Relaxed point defects in LaPtSi (I41md)

Each is one defect in a periodic cell, named by the atoms that it adds and removes. Nearby atoms may have rearranged, and its site needn't be the most stable one. Unless it was free, the lattice is the bulk crystal's, which may come from another functional.

One La vacancy (La17Pt18Si18), relaxed in r2SCAN:
53
Lattice="6.4123 6.4123 7.297 6.4123 -6.4123 7.297 25.6493 0 14.594" pbc="T T T"
Si 2.204 0 2.411
Pt 6.412 0 4.925
Si 8.558 0 6.108
Pt 12.825 0 8.543
Pt 8.581 -4.27 8.553
Pt 8.571 0 8.566
Pt 8.581 4.27 8.553
Si 12.825 -2.127 9.777
Si 12.825 2.127 9.777
La 10.709 -4.274 10.939
La 14.94 -4.274 10.939
La 10.709 4.274 10.939
La 14.94 4.274 10.939
La 10.702 0 10.984
La 14.948 0 10.984
Pt 12.825 -2.124 12.226
Pt 17.073 -2.144 12.217
Pt 12.825 2.124 12.226
Pt 17.073 2.144 12.217
Si 14.943 -2.15 13.431
Si 19.237 -2.146 13.383
Si 19.237 2.146 13.383
Si 14.943 2.15 13.431
La 17.109 -4.286 14.59
La 17.115 0 14.585
La 21.358 0 14.585
La 17.109 4.286 14.59
Pt 19.237 -2.153 15.852
Pt 23.48 -2.142 15.85
Pt 23.48 2.142 15.85
Pt 19.237 2.153 15.852
Si 23.445 0 17.005
Si 23.528 -4.279 17.064
Si 19.237 0 17.056
Si 23.528 4.279 17.064
La 25.649 -2.127 18.18
La 25.649 2.127 18.18
Pt 27.813 -4.268 19.514
Pt 23.514 0 19.45
Pt 27.784 0 19.45
Pt 27.813 4.268 19.514
Si 29.943 -4.262 20.728
Si 25.649 0 20.68
Si 29.916 0 20.702
Si 29.943 4.262 20.728
La 32.062 -2.154 21.902
La 27.777 -2.126 21.887
La 27.777 2.126 21.887
La 32.062 2.154 21.902
Pt 29.903 0 23.16
Si 34.183 -2.133 24.361
Si 34.183 2.133 24.361
La 32.062 0 25.529
